Relaxed surfaces of ZrZn3 (P63/mmc)

Miller indices refer to the conventional cell with roughly a = 5.8 Å, c = 4.3 Å. A slab's termination, or an adsorbate's site, needn't be the most stable one. Unless it was free, the lattice is the bulk crystal's, which may come from another functional.

A (10-10) slab (12 Zn and 4 Zr atoms), relaxed in r2SCAN:
16
Lattice="4.3198 0 0 0 5.8513 0 0 0 23.5507" pbc="T T F"
Zn 3.24 1.522 7.479
Zn 3.24 4.329 7.479
Zn 1.08 0 7.909
Zr 1.08 2.926 8.521
Zr 3.24 0 9.842
Zn 3.24 2.926 10.286
Zn 1.08 1.443 11.016
Zn 1.08 4.408 11.016
Zn 3.24 1.443 12.535
Zn 3.24 4.408 12.535
Zn 1.08 2.926 13.264
Zr 1.08 0 13.709
Zr 3.24 2.926 15.029
Zn 3.24 0 15.642
Zn 1.08 1.522 16.071
Zn 1.08 4.329 16.071

A (10-10) slab with H added as an adsorbate (1 H, 24 Zn and 8 Zr atoms), relaxed in r2SCAN with the first 16 atoms held:
33
Lattice="4.3198 5.8513 0 -4.3198 5.8513 0 0 0 23.5507" pbc="T T F"
Zn -1.08 1.522 6.229
Zn -1.08 4.329 6.229
Zn -1.08 7.373 6.229
Zn -1.08 10.181 6.229
Zn -3.24 5.851 6.659
Zn 1.08 5.851 6.659
Zr 1.08 2.926 7.271
Zr 1.08 8.777 7.271
Zr -1.08 5.851 8.592
Zr 3.24 5.851 8.592
Zn -1.08 2.926 9.036
Zn -1.08 8.777 9.036
Zn -3.24 4.408 9.766
Zn 1.08 4.408 9.766
Zn -3.24 7.294 9.766
Zn 1.08 7.294 9.766
Zn -1.077 4.389 11.288
Zn 3.237 4.417 11.299
Zn -1.076 7.305 11.276
Zn 3.235 7.274 11.269
Zn 1.087 2.911 12.005
Zn 1.069 8.769 12.015
Zr 1.058 5.844 12.434
Zr -3.218 5.852 12.406
Zr -1.076 2.872 13.76
Zr -1.086 8.782 13.82
Zn 3.234 5.869 14.318
Zn -1.105 5.831 14.401
Zn 1.083 1.489 14.799
Zn 1.024 4.309 14.803
Zn 1.07 7.326 14.825
Zn 1.132 10.093 14.846
H -0.651 10.129 15.292

A (10-10) slab with H added as an adsorbate (1 H, 24 Zn and 8 Zr atoms), relaxed in r2SCAN with the first 16 atoms held:
33
Lattice="4.3198 5.8513 0 -4.3198 5.8513 0 0 0 23.5507" pbc="T T F"
Zn -1.08 1.522 6.229
Zn -1.08 4.329 6.229
Zn -1.08 7.373 6.229
Zn -1.08 10.181 6.229
Zn -3.24 5.851 6.659
Zn 1.08 5.851 6.659
Zr 1.08 2.926 7.271
Zr 1.08 8.777 7.271
Zr -1.08 5.851 8.592
Zr 3.24 5.851 8.592
Zn -1.08 2.926 9.036
Zn -1.08 8.777 9.036
Zn -3.24 4.408 9.766
Zn 1.08 4.408 9.766
Zn -3.24 7.294 9.766
Zn 1.08 7.294 9.766
Zn -1.057 1.438 11.284
Zn -1.057 4.414 11.284
Zn 3.241 4.44 11.276
Zn -1.079 7.262 11.276
Zn 1.137 8.777 11.942
Zn 1.112 2.926 12.048
Zr -3.235 5.838 12.474
Zr 1.085 5.864 12.474
Zr -0.935 8.777 13.704
Zr -1.105 2.926 13.788
Zn 3.265 5.817 14.402
Zn -1.055 5.886 14.402
Zn 1.125 1.537 14.791
Zn 1.125 4.314 14.791
Zn -3.202 4.356 14.867
Zn 1.117 7.347 14.867
H 0.123 2.926 15.478

A (10-10) slab with H added as an adsorbate (1 H, 24 Zn and 8 Zr atoms), relaxed in r2SCAN with the first 16 atoms held:
33
Lattice="4.3198 5.8513 0 -4.3198 5.8513 0 0 0 23.5507" pbc="T T F"
Zn -1.08 1.522 6.229
Zn -1.08 4.329 6.229
Zn -1.08 7.373 6.229
Zn -1.08 10.181 6.229
Zn -3.24 5.851 6.659
Zn 1.08 5.851 6.659
Zr 1.08 2.926 7.271
Zr 1.08 8.777 7.271
Zr -1.08 5.851 8.592
Zr 3.24 5.851 8.592
Zn -1.08 2.926 9.036
Zn -1.08 8.777 9.036
Zn -3.24 4.408 9.766
Zn 1.08 4.408 9.766
Zn -3.24 7.294 9.766
Zn 1.08 7.294 9.766
Zn -1.104 4.376 11.307
Zn -1.056 7.327 11.307
Zn 3.216 7.327 11.307
Zn -1.056 10.227 11.307
Zn 1.08 2.926 11.904
Zn 1.08 8.777 12.133
Zr 1.08 5.831 12.377
Zr -3.24 5.872 12.377
Zr -0.85 2.926 13.834
Zr -1.31 8.777 13.834
Zn -1.08 5.851 14.344
Zn 3.24 5.851 14.344
Zn 1.08 7.48 14.709
Zn 1.08 10.074 14.709
Zn 1.08 4.751 14.88
Zn -3.24 6.951 14.88
H 1.08 2.926 15.102
